Relaxed crystal structures

LaSe2 (P21/c), relaxed in r2SCAN:
{"group": "P2_1/c", "cell": {"a": 8.626, "b": 4.283, "c": 8.558, "beta": 89.78}, "sites": [["La", "4e", 0.2765, 0.2193, 0.3728], ["Se", "4e", 0.6338, 0.2409, 0.3743], ["Se", "4e", -0.0025, 0.1737, 0.1156]]}

LuTe2 (C2/m), relaxed in r2SCAN:
{"group": "C2/m", "cell": {"a": 15.845, "b": 4.316, "c": 6.018, "beta": 98.67}, "sites": [["Lu", "4i", 0.1765, 0, 0.22], ["Te", "4i", 0.1848, 0, 0.7247], ["Te", "4i", 0.4599, 0, 0.7781]]}

YTe2 (C2/m), relaxed in r2SCAN:
{"group": "C2/m", "cell": {"a": 16.009, "b": 4.4, "c": 6.111, "beta": 99.32}, "sites": [["Y", "4i", 0.175, 0, 0.2183], ["Te", "4i", 0.1852, 0, 0.7232], ["Te", "4i", 0.4627, 0, 0.7778]]}

YSe2 (Immm), relaxed in r2SCAN:
{"group": "Immm", "cell": {"a": 4.082, "b": 5.686, "c": 13.35}, "sites": [["Y", "4i", 0, 0, 0.3491], ["Se", "4g", 0, 0.2902, 0], ["Se", "4j", 0.5, 0, 0.2065]]}

LaTe2 (C2/m), relaxed in r2SCAN:
{"group": "I2/m", "cell": {"a": 6.333, "b": 15.002, "c": 4.605, "beta": 89.8}, "sites": [["La", "4g", 0, 0.3501, 0], ["Te", "4i", 0.2831, 0, 0.0462], ["Te", "4h", 0, 0.2043, 0.5]]}

LuTe2 (Pnnm), relaxed in r2SCAN:
{"group": "Pnnm", "cell": {"a": 15.668, "b": 6.019, "c": 4.308}, "sites": [["Lu", "4g", 0.1766, 0.3564, 0], ["Te", "4g", 0.1845, 0.8536, 0], ["Te", "4g", 0.4593, 0.7949, 0]]}

TmTe2 (Pnnm), relaxed in r2SCAN:
{"group": "Pnnm", "cell": {"a": 15.692, "b": 6.036, "c": 4.33}, "sites": [["Tm", "4g", 0.1763, 0.3584, 0], ["Te", "4g", 0.1845, 0.8555, 0], ["Te", "4g", 0.4599, 0.7947, 0]]}

HoTe2 (Pnnm), relaxed in r2SCAN:
{"group": "Pnnm", "cell": {"a": 15.759, "b": 6.076, "c": 4.367}, "sites": [["Ho", "4g", 0.1755, 0.3616, 0], ["Te", "4g", 0.1849, 0.8588, 0], ["Te", "4g", 0.4612, 0.7944, 0]]}
